Relaxed structures from a DFT study of these cases:
- the reaction C5H7O2* + H2O → Hacac + OH* at a full inhibitor layer of acetylacetone (enol) (bound by Hacac + NH2* → C5H7O2* + NH3; 3.4 per nm²) on amorphous Si3N4 with 4.3 NH2 and 4.3 NH per nm²
- H2O adsorbed on a full inhibitor layer of acetylacetone (enol) (bound by Hacac + NH2* → C5H7O2* + NH3; 3.4 per nm²) on amorphous Si3N4 with 4.3 NH2 and 4.3 NH per nm²

They can include metastable forms and reference structures, such as a clean host or a free molecule. Learned potentials proposed many of the starting structures, and made any amorphous part.

A slab (C20H50N42O9Si31), relaxed in r2SCAN+rVV10 with the first 39 atoms held:
152
Lattice="10.7284 0 0 0.5929 10.8538 0 0 0 27.5" pbc="T T F"
H 2.188 4.547 6
H 5.754 2.33 6.18
H 10.494 4.261 6.169
H 3.997 7.335 6.398
H 6.981 8.052 6.417
H 3.483 2.948 6.589
H 6.258 10.457 6.727
H 5.228 4.859 6.786
Si 1.007 4.577 6.898
H 1.956 8.568 7.009
H 10.335 1.802 7.178
N 3.734 6.919 7.282
Si 5.192 1.868 7.478
N 3.711 2.662 7.536
N 8.811 6.255 7.483
H 2.967 10.382 7.474
N 5.474 0.144 7.553
H 8.732 0.884 7.605
H 11.187 8.916 7.608
N 0.959 6.191 7.706
Si 7.428 7.49 7.714
N 8.138 0.096 7.828
Si 4.791 5.75 7.882
Si 2.231 7.385 7.867
N 10.335 8.554 8.019
N 1.193 3.546 8.275
Si 10.277 6.88 8.401
N 3.258 10.443 8.433
Si 10.619 2.415 8.501
N 6.178 6.616 8.522
Si 6.697 0.455 8.707
N 6.376 2.136 8.839
Si 2.889 3.427 8.774
Si 9.291 9.658 8.783
Si 8.696 4.95 8.914
N 7.897 8.588 8.904
N 9.094 3.269 8.985
N 3.942 4.813 9.137
N 2.371 7.853 9.543
N 0.547 1.134 9.549
Si 2.268 0.798 9.614
Si 3.491 9.263 9.636
Si 7.494 3.025 9.835
N 9.794 5.969 9.783
N 7.276 4.739 9.897
N 3.067 2.275 10.008
N 4.989 8.639 10.022
Si 6.648 8.92 10.045
Si 6.428 6.201 10.217
N 7.116 10.531 10.346
N 9.661 10.519 10.31
Si 3.931 5.098 10.826
N 3.436 10.569 10.804
Si 10.545 0.258 10.887
Si 1.97 7.075 11.11
N 7.046 7.588 11.099
N 5.015 6.29 11.246
N 2.316 5.344 11.332
N 7.773 2.426 11.439
Si 10.029 5.754 11.443
Si 8.445 10.348 11.508
Si 3.665 2.453 11.623
N 4.657 3.792 11.599
Si 4.714 7.954 11.638
N 0.983 9.684 11.624
N 11.111 7.056 11.739
N 10.518 4.108 11.763
N 3.044 7.991 12.145
N 4.754 1.27 12.198
N 10.507 1.363 12.244
Si 9.431 2.764 12.261
Si 1.412 4.231 12.344
Si 4.401 10.699 12.259
Si 10.658 8.571 12.424
N 8.978 8.865 12.356
Si 6.453 1.722 12.524
H 5.103 4.061 12.465
N 8.731 6.03 12.523
Si 7.943 7.519 12.524
N 2.227 2.715 12.606
N 5.295 9.277 12.613
N 7.421 0.39 12.91
Si 2.162 9.355 12.86
Si 1.281 1.374 13.204
H 8.529 5.282 13.183
N 2.955 10.837 13.304
H 5.322 9.075 13.619
O 6.232 2.864 13.72
H 7.743 10.653 13.687
N 9.024 3.239 13.833
O 1.136 4.842 13.902
H 3.511 6.107 13.871
O 7.051 7.602 13.936
N 0.884 8.779 13.878
H 3.777 4.371 14.154
H 8.565 2.569 14.43
H 9.727 3.726 14.385
H 6.16 5.246 14.437
C 3.388 5.296 14.594
H 1.017 8.061 14.578
H 9.502 0.281 14.727
O 0.745 1.616 14.759
C 1.955 5.092 14.921
O 5.618 0.29 15.019
C 6.297 3.189 15.006
H 9.439 8.455 14.996
H 9.353 6.69 15.06
O 4.51 8.16 15.114
C 6.572 4.633 15.238
C 7.469 7.7 15.209
H 3.366 1.328 15.28
H 7.655 4.784 15.258
H 3.962 5.533 15.483
C 8.93 7.612 15.47
C 9.107 0.323 15.74
H 8.804 10.567 15.826
C 1.344 1.201 15.896
C 5.839 0.933 16.048
H 8.855 1.366 15.95
C 2.732 1.688 16.094
C 6.157 2.341 16.061
H 2.744 2.78 16.068
O 9.945 4.595 16.067
H 6.177 4.965 16.196
C 1.53 5.111 16.216
C 6.585 7.851 16.229
C 5.144 7.975 16.155
H 9.14 7.654 16.537
C 10.959 4.735 16.749
C 0.712 0.416 16.802
C 10.692 10.72 16.761
H 3.142 1.346 17.043
H 6.269 2.806 17.032
H 2.3 5.309 16.952
H 1.121 7.362 17.184
H 7.019 7.846 17.221
C 5.772 0.254 17.394
H 3.396 8.201 17.403
H 5.566 10.368 17.385
C 4.414 7.824 17.466
O 10.334 9.901 17.616
H 7.307 10.577 17.569
H 1.284 0.132 17.678
H 4.362 6.759 17.72
H 0.613 8.52 18.049
O 1.116 7.682 18.092
H 5.625 0.959 18.213
C 10.92 4.5 18.236
H 4.949 8.302 18.289
H 0.899 3.712 18.509
H 9.916 4.21 18.538
H 0.496 5.412 18.757

A slab (C20H50N42O9Si31), relaxed in r2SCAN+rVV10 with the first 39 atoms held:
152
Lattice="10.7284 0 0 0.5929 10.8538 0 0 0 27.5" pbc="T T F"
H 2.188 4.547 6
H 5.754 2.33 6.18
H 10.494 4.261 6.169
H 3.997 7.335 6.398
H 6.981 8.052 6.417
H 3.483 2.948 6.589
H 6.258 10.457 6.727
H 5.228 4.859 6.786
Si 1.007 4.577 6.898
H 1.956 8.568 7.009
H 10.335 1.802 7.178
N 3.734 6.919 7.282
Si 5.192 1.868 7.478
N 3.711 2.662 7.536
N 8.811 6.255 7.483
H 2.967 10.382 7.474
N 5.474 0.144 7.553
H 8.732 0.884 7.605
H 11.187 8.916 7.608
N 0.959 6.191 7.706
Si 7.428 7.49 7.714
N 8.138 0.096 7.828
Si 4.791 5.75 7.882
Si 2.231 7.385 7.867
N 10.335 8.554 8.019
N 1.193 3.546 8.275
Si 10.277 6.88 8.401
N 3.258 10.443 8.433
Si 10.619 2.415 8.501
N 6.178 6.616 8.522
Si 6.697 0.455 8.707
N 6.376 2.136 8.839
Si 2.889 3.427 8.774
Si 9.291 9.658 8.783
Si 8.696 4.95 8.914
N 7.897 8.588 8.904
N 9.094 3.269 8.985
N 3.942 4.813 9.137
N 2.371 7.853 9.543
N 0.548 1.133 9.546
Si 2.269 0.798 9.612
Si 3.49 9.263 9.635
Si 7.495 3.026 9.832
N 9.796 5.969 9.784
N 7.275 4.739 9.896
N 3.066 2.277 10.01
N 4.989 8.637 10.02
Si 6.647 8.919 10.044
Si 6.427 6.201 10.217
N 7.115 10.531 10.346
N 9.661 10.52 10.308
Si 3.928 5.101 10.827
N 3.442 10.571 10.8
Si 10.549 0.249 10.882
Si 1.967 7.082 11.117
N 7.049 7.587 11.095
N 5.016 6.291 11.247
N 2.315 5.347 11.341
N 7.775 2.426 11.436
Si 10.031 5.757 11.445
Si 8.446 10.347 11.507
Si 3.666 2.454 11.624
N 4.656 3.795 11.598
Si 4.711 7.954 11.637
N 0.992 9.669 11.599
N 10.517 4.107 11.762
N 11.11 7.057 11.752
N 3.045 7.995 12.148
N 4.76 1.272 12.196
N 10.512 1.357 12.24
Si 9.434 2.759 12.256
Si 1.408 4.23 12.345
Si 4.407 10.699 12.251
Si 10.66 8.58 12.438
N 8.977 8.865 12.356
Si 6.457 1.72 12.519
H 5.118 4.062 12.456
N 8.73 6.029 12.523
Si 7.944 7.519 12.519
N 2.23 2.717 12.61
N 5.302 9.278 12.607
N 7.428 0.392 12.909
Si 2.159 9.364 12.859
Si 1.284 1.371 13.199
H 8.516 5.274 13.171
N 2.963 10.841 13.295
H 5.331 9.079 13.613
O 6.238 2.866 13.715
H 7.751 10.654 13.685
N 9.025 3.23 13.83
O 1.119 4.805 13.923
O 7.05 7.6 13.932
N 0.876 8.833 13.875
H 3.403 6.188 13.974
H 3.793 4.46 14.075
H 8.576 2.55 14.425
H 9.736 3.705 14.381
H 6.143 5.251 14.436
C 3.356 5.304 14.617
H 0.971 8.298 14.734
H 9.479 0.322 14.776
O 0.743 1.598 14.759
C 1.947 4.981 14.947
O 5.639 0.29 15.017
C 6.296 3.192 14.999
H 9.446 8.434 15.002
H 9.356 6.671 15.058
O 4.525 8.181 15.111
C 6.57 4.636 15.229
H 7.654 4.786 15.226
C 7.469 7.687 15.204
H 3.357 0.935 15.386
H 3.938 5.492 15.513
C 8.929 7.591 15.467
C 9.074 0.348 15.786
H 2.925 2.599 15.774
C 1.333 1.188 15.899
H 8.782 10.573 15.857
C 5.84 0.94 16.046
H 8.8 1.386 16.002
C 2.762 1.558 16.057
C 6.15 2.347 16.057
O 9.942 4.456 16.141
C 5.148 7.951 16.147
C 1.555 4.848 16.249
H 6.194 4.965 16.195
C 6.588 7.833 16.226
H 9.125 7.635 16.536
O 1.215 7.874 16.723
C 0.679 0.458 16.837
C 0.261 4.489 16.787
H 0.88 6.977 16.813
C 10.665 10.754 16.803
H 6.254 2.817 17.027
H 2.347 4.983 16.976
H 3.103 1.402 17.08
H 7.019 7.813 17.219
H 0.616 8.459 17.221
H 3.351 7.961 17.324
C 5.752 0.262 17.393
C 4.41 7.746 17.449
H 5.553 10.37 17.365
O 10.335 9.907 17.646
H 7.287 10.594 17.588
H 1.257 0.171 17.707
H 4.534 6.705 17.771
H 5.581 0.967 18.206
H 4.845 8.357 18.245
C 0.248 4.161 18.264
H 0.882 3.29 18.454
H 9.96 3.946 18.586
H 0.658 4.989 18.848

A slab (C20H48N42O8Si31), relaxed in r2SCAN+rVV10 with the first 39 atoms held:
149
Lattice="10.7284 0 0 0.5929 10.8538 0 0 0 27.5" pbc="T T F"
H 2.188 4.547 6
H 5.754 2.33 6.18
H 10.494 4.261 6.169
H 3.997 7.335 6.398
H 6.981 8.052 6.417
H 3.483 2.948 6.589
H 6.258 10.457 6.727
H 5.228 4.859 6.786
Si 1.007 4.577 6.898
H 1.956 8.568 7.009
H 10.335 1.802 7.178
N 3.734 6.919 7.282
Si 5.192 1.868 7.478
N 3.711 2.662 7.536
N 8.811 6.255 7.483
H 2.967 10.382 7.474
N 5.474 0.144 7.553
H 8.732 0.884 7.605
H 11.187 8.916 7.608
N 0.959 6.191 7.706
Si 7.428 7.49 7.714
N 8.138 0.096 7.828
Si 4.791 5.75 7.882
Si 2.231 7.385 7.867
N 10.335 8.554 8.019
N 1.193 3.546 8.275
Si 10.277 6.88 8.401
N 3.258 10.443 8.433
Si 10.619 2.415 8.501
N 6.178 6.616 8.522
Si 6.697 0.455 8.707
N 6.376 2.136 8.839
Si 2.889 3.427 8.774
Si 9.291 9.658 8.783
Si 8.696 4.95 8.914
N 7.897 8.588 8.904
N 9.094 3.269 8.985
N 3.942 4.813 9.137
N 2.371 7.853 9.543
N 0.547 1.133 9.549
Si 2.268 0.799 9.612
Si 3.49 9.264 9.635
Si 7.495 3.026 9.84
N 9.795 5.967 9.784
N 7.276 4.739 9.897
N 3.07 2.275 10.006
N 4.989 8.639 10.017
Si 6.648 8.92 10.044
Si 6.425 6.199 10.215
N 7.116 10.531 10.348
N 9.66 10.516 10.314
Si 3.929 5.099 10.825
N 3.435 10.571 10.801
Si 10.548 0.252 10.889
Si 1.967 7.079 11.11
N 7.052 7.583 11.089
N 5.013 6.293 11.241
N 2.312 5.344 11.328
Si 10.03 5.754 11.443
N 7.772 2.438 11.454
Si 8.443 10.349 11.514
Si 3.667 2.455 11.621
N 4.657 3.798 11.608
Si 4.708 7.956 11.633
N 0.983 9.676 11.624
N 11.108 7.056 11.741
N 10.507 4.105 11.77
N 3.042 7.991 12.144
N 4.758 1.271 12.193
N 10.512 1.355 12.245
Si 9.438 2.755 12.28
Si 1.409 4.226 12.336
Si 4.401 10.702 12.253
Si 10.653 8.57 12.433
N 8.968 8.864 12.369
Si 6.453 1.728 12.535
H 5.079 4.072 12.485
N 8.731 6.033 12.525
Si 7.93 7.517 12.52
N 2.227 2.713 12.597
N 5.3 9.281 12.598
N 7.428 0.397 12.92
Si 2.16 9.354 12.868
Si 1.283 1.371 13.204
H 8.569 5.295 13.201
N 2.96 10.835 13.302
H 5.32 9.087 13.604
H 7.741 10.656 13.692
O 6.195 2.833 13.767
H 3.556 6.091 13.754
N 9.061 3.169 13.879
O 1.125 4.846 13.887
O 6.993 7.578 13.912
N 0.877 8.786 13.882
H 3.733 4.377 14.203
H 9.735 3.704 14.424
H 8.691 2.438 14.471
C 3.377 5.355 14.541
H 7.364 4.933 14.565
H 0.993 8.113 14.628
O 0.783 1.614 14.768
H 9.508 0.063 14.899
C 1.932 5.251 14.86
O 5.584 0.229 15.002
C 6.449 3.087 15.048
H 9.31 8.528 14.981
H 9.288 6.767 15.053
O 4.417 8.18 15.062
H 3.451 1.777 15.155
C 7.374 7.7 15.191
C 6.719 4.521 15.331
H 5.785 5.083 15.308
H 3.93 5.656 15.423
C 8.833 7.671 15.464
C 1.508 1.253 15.857
C 9.358 0.148 15.977
C 5.872 0.839 16.033
C 2.801 1.968 16.015
C 6.379 2.189 16.069
H 2.612 3.043 16.062
O 9.973 4.732 16.085
C 1.474 5.546 16.108
C 5.035 7.988 16.108
H 9.241 1.211 16.202
C 6.471 7.834 16.199
H 7.192 4.657 16.301
H 9.055 10.455 16.266
H 9.048 7.733 16.527
C 1.069 0.325 16.732
C 10.881 5.332 16.659
C 11.133 10.439 16.721
H 2.211 5.952 16.788
H 3.315 1.659 16.923
H 6.613 2.594 17.045
H 6.893 7.83 17.196
H 3.262 8.257 17.295
H 5.326 10.454 17.338
C 5.652 0.182 17.378
C 4.276 7.876 17.413
O 11.025 9.406 17.379
H 1.742 0.053 17.537
H 7.067 10.342 17.575
H 4.23 6.821 17.706
C 10.671 5.89 18.047
H 10.858 6.969 18.048
H 5.607 0.901 18.196
H 4.786 8.394 18.227
H 9.657 5.682 18.381
H 0.655 5.442 18.745

A slab (C15H42N42O7Si31), relaxed in r2SCAN+rVV10 with the first 39 atoms held:
137
Lattice="10.7284 0 0 0.5929 10.8538 0 0 0 27.5" pbc="T T F"
H 2.188 4.547 6
H 5.754 2.33 6.18
H 10.494 4.261 6.169
H 3.997 7.335 6.398
H 6.981 8.052 6.417
H 3.483 2.948 6.589
H 6.258 10.457 6.727
H 5.228 4.859 6.786
Si 1.007 4.577 6.898
H 1.956 8.568 7.009
H 10.335 1.802 7.178
N 3.734 6.919 7.282
Si 5.192 1.868 7.478
N 3.711 2.662 7.536
N 8.811 6.255 7.483
H 2.967 10.382 7.474
N 5.474 0.144 7.553
H 8.732 0.884 7.605
H 11.187 8.916 7.608
N 0.959 6.191 7.706
Si 7.428 7.49 7.714
N 8.138 0.096 7.828
Si 4.791 5.75 7.882
Si 2.231 7.385 7.867
N 10.335 8.554 8.019
N 1.193 3.546 8.275
Si 10.277 6.88 8.401
N 3.258 10.443 8.433
Si 10.619 2.415 8.501
N 6.178 6.616 8.522
Si 6.697 0.455 8.707
N 6.376 2.136 8.839
Si 2.889 3.427 8.774
Si 9.291 9.658 8.783
Si 8.696 4.95 8.914
N 7.897 8.588 8.904
N 9.094 3.269 8.985
N 3.942 4.813 9.137
N 2.371 7.853 9.543
N 0.55 1.137 9.548
Si 2.27 0.797 9.618
Si 3.488 9.262 9.637
Si 7.493 3.028 9.839
N 9.795 5.967 9.778
N 7.272 4.739 9.887
N 3.065 2.279 10.017
N 4.985 8.639 10.013
Si 6.642 8.927 10.036
Si 6.427 6.201 10.218
N 7.113 10.536 10.344
N 9.655 10.531 10.301
Si 3.933 5.088 10.825
N 3.438 10.566 10.812
Si 10.536 0.267 10.881
Si 1.978 7.073 11.106
N 7.008 7.606 11.107
N 5.013 6.279 11.242
N 2.32 5.341 11.329
Si 10.028 5.753 11.434
N 7.765 2.442 11.456
Si 8.446 10.341 11.503
Si 3.657 2.453 11.638
N 4.649 3.791 11.622
Si 4.745 7.945 11.629
N 0.977 9.685 11.598
N 0.389 7.051 11.727
N 10.515 4.103 11.758
N 3.06 7.994 12.138
N 4.749 1.27 12.209
N 10.493 1.365 12.241
Si 9.423 2.772 12.275
Si 1.409 4.233 12.331
N 8.975 8.854 12.327
Si 4.392 10.704 12.276
Si 10.65 8.565 12.403
Si 6.452 1.714 12.533
H 5.084 4.068 12.492
N 8.7 6.012 12.464
Si 7.927 7.508 12.526
N 2.216 2.718 12.625
N 5.285 9.28 12.616
Si 2.153 9.359 12.828
N 7.429 0.384 12.905
Si 1.257 1.372 13.211
H 8.652 5.379 13.256
N 2.939 10.838 13.31
H 5.651 9.183 13.557
H 7.806 10.644 13.696
O 6.243 2.832 13.754
H 3.602 6.071 13.846
N 0.887 8.767 13.848
N 9.06 3.269 13.866
O 1.112 4.917 13.854
O 7.062 7.562 13.928
H 9.786 3.799 14.335
H 8.637 2.623 14.516
H 3.633 4.409 14.451
H 1.017 8.032 14.53
H 6.04 5.156 14.593
O 0.665 1.595 14.741
C 3.306 5.427 14.682
H 7.571 7.208 14.67
C 1.823 5.472 14.821
O 5.548 0.198 14.932
H 10.438 10.267 15.032
C 6.287 3.087 15.057
H 8.972 0.902 15.243
H 3.265 1.615 15.34
C 6.522 4.532 15.348
H 7.593 4.743 15.289
O 9.641 6.001 15.298
H 3.803 5.777 15.583
C 9.822 10.824 15.743
C 1.221 6.083 15.883
C 5.853 0.768 15.982
C 1.233 1.441 15.954
H 2.55 3.107 15.956
H 8.919 10.259 15.972
C 2.596 2.024 16.101
C 6.166 2.18 16.064
C 10.532 6.354 16.075
H 6.166 4.805 16.34
H 1.888 6.482 16.638
C 9.99 0.218 17.012
C 0.574 0.862 16.982
H 3.009 1.821 17.087
H 6.287 2.585 17.062
H 6.191 9.83 17.117
H 10.657 8.163 17.237
C 5.887 0.012 17.284
C 10.197 7.173 17.296
H 9.12 7.292 17.386
H 6.89 0.051 17.722
H 1.076 0.863 17.942
H 5.207 0.471 18.006
O 10.131 10.686 18.089
H 10.594 6.7 18.198
